Relaxed structures: HgGeF6

One point defect at a time was put into HgGeF6: F vacancy; Ge-on-Hg antisite; Li interstitial. The perfect cell has 32 atoms. Its lattice was held, and the atoms relaxed.

HgGeF6 (R-3), relaxed in r2SCAN:
{"group": "R-3", "cell": {"a": 5.108, "c": 14.235}, "sites": [["F", "18f", 0.0168, 0.2962, 0.4268], ["Ge", "3b", 0, 0, 0.5], ["Hg", "3a", 0, 0, 0]]}

A neutral F vacancy in HgGeF6 (R-3), 32-atom cell, relaxed in r2SCAN:
31
Lattice="0 -5.8977 -4.7451 -5.1076 2.9489 -4.7451 5.1076 2.9489 -4.7451" pbc="T T T"
Ge -0.008 2.849 -11.795
F -1.087 -1.483 -10.763
F 1.872 -0.136 -10.793
F -0.649 1.569 -10.726
Hg 2.616 1.471 -9.346
F 0.617 -1.04 -8.273
F -1.715 0.157 -8.333
F 3.352 -3.181 -8.176
F -1.82 -3.08 -8.187
F -4.363 -1.32 -8.135
F -1.64 3.098 -8.135
F 1.16 4.361 -8.068
F 3.531 -0.152 -8.013
F 0.848 1.31 -7.665
Ge -0.363 0.086 -7.292
Ge -2.48 4.345 -7.177
Ge -2.462 -4.354 -7.078
F 1.729 -3.269 -6.259
F -3.251 3.038 -6.187
F -0.966 -4.251 -6.095
F -0.595 -1.239 -6.137
F -3.604 -0.033 -6.032
F 4.304 1.142 -5.978
F -0.948 1.167 -6.005
F 2.029 3.212 -5.958
Hg 2.169 -1.076 -5.143
Hg -5.044 2.909 -4.803
Hg 0.083 2.911 -4.767
F 1.239 1.288 -3.658
F 0.565 -1.737 -3.366
F -1.685 0.255 -3.352

A neutral F vacancy in HgGeF6 (R-3), 32-atom cell, relaxed in PBEsol:
31
Lattice="0 -5.9959 -4.7295 -5.1926 2.9979 -4.7295 5.1926 2.9979 -4.7295" pbc="T T T"
Ge -0.023 2.891 -11.718
F -1.169 -1.548 -10.803
F 1.947 -0.096 -10.74
F -0.743 1.616 -10.658
F 0.625 -1.104 -8.255
F -1.699 0.028 -8.261
F 3.358 -3.268 -8.206
F -1.796 3.121 -8.194
F -1.801 -3.107 -8.134
F -4.48 -1.356 -8.076
F 1.195 4.528 -8.064
F 3.612 -0.116 -7.985
F 0.954 1.276 -7.641
Ge -0.286 0.084 -7.264
Ge -2.505 -4.394 -7.055
F 1.739 -3.319 -6.256
F -3.383 3.118 -6.198
F -0.983 1.251 -6.089
F -1.005 -4.344 -6.043
F -3.703 -0.089 -5.957
F 2.005 3.317 -5.958
F -0.304 -1.113 -5.938
F 4.406 1.177 -5.936
Hg 2.244 -1.322 -5.013
Hg -5.158 2.979 -4.777
Hg 0.037 2.979 -4.813
Hg -2.432 -1.482 -4.608
F 1.19 1.347 -3.693
F -1.738 0.301 -3.362
F 0.621 -1.799 -3.33
Ge 2.597 1.411 -2.484

A neutral Ge-on-Hg antisite in HgGeF6 (R-3), 32-atom cell, relaxed in r2SCAN:
{"group": "R-3", "cell": {"a": 10.215, "c": 14.235}, "sites": [["F", "18f", 0.0043, 0.3545, 0.5693], ["F", "18f", 0.0089, 0.8607, 0.5733], ["F", "18f", 0.0248, 0.8332, 0.9095], ["F", "18f", 0.0286, 0.1863, 0.759], ["Ge", "3a", 0, 0, 0], ["Ge", "3b", 0, 0, 0.5], ["Ge", "9d", 0, 0.5, 0.5], ["Hg", "9e", 0, 0.5, 0]]}

A neutral Ge-on-Hg antisite in HgGeF6 (R-3), 32-atom cell, relaxed in PBEsol:
{"group": "R-3", "cell": {"a": 10.385, "c": 14.189}, "sites": [["F", "18f", 0.0015, 0.648, 0.4311], ["F", "18f", 0.004, 0.8592, 0.5739], ["F", "18f", 0.0277, 0.1904, 0.7579], ["F", "18f", 0.03, 0.8405, 0.9103], ["Ge", "3a", 0, 0, 0], ["Ge", "3b", 0, 0, 0.5], ["Ge", "9d", 0, 0.5, 0.5], ["Hg", "9e", 0, 0.5, 0]]}

A neutral Li interstitial in HgGeF6 (R-3), 32-atom cell, relaxed in r2SCAN:
{"group": "R3", "cell": {"a": 10.215, "c": 14.235}, "sites": [["F", "9b", 0.0003, 0.3682, 0.0733], ["F", "9b", 0.0027, 0.6836, 0.6006], ["F", "9b", 0.0123, 0.8029, 0.4155], ["F", "9b", 0.0229, 0.8697, 0.0656], ["F", "9b", 0.0532, 0.1837, 0.2656], ["F", "9b", 0.1434, 0.0075, 0.9133], ["F", "9b", 0.1695, 0.1625, 0.7426], ["F", "9b", 0.1724, 0.4736, 0.2592], ["Ge", "3a", 0, 0, 0.9925], ["Ge", "9b", 0.1568, 0.8141, 0.3371], ["Hg", "3a", 0, 0, 0.4878], ["Hg", "9b", 0.1801, 0.3685, 0.84], ["Li", "3a", 0, 0, 0.7987]]}

A neutral Li interstitial in HgGeF6 (R-3), 32-atom cell, relaxed in PBEsol:
{"group": "R3", "cell": {"a": 10.385, "c": 14.189}, "sites": [["F", "9b", 0.0153, 0.8655, 0.5661], ["F", "9b", 0.018, 0.6738, 0.7669], ["F", "9b", 0.0208, 0.813, 0.9163], ["F", "9b", 0.0312, 0.3371, 0.9073], ["F", "9b", 0.0435, 0.1854, 0.7652], ["F", "9b", 0.1402, 0.0036, 0.413], ["F", "9b", 0.1709, 0.4741, 0.7587], ["F", "9b", 0.1723, 0.6791, 0.9094], ["Ge", "3a", 0, 0, 0.4934], ["Ge", "9b", 0.1624, 0.8216, 0.8369], ["Hg", "3a", 0, 0, 0.991], ["Hg", "9b", 0.1801, 0.3618, 0.3392], ["Li", "3a", 0, 0, 0.2958]]}
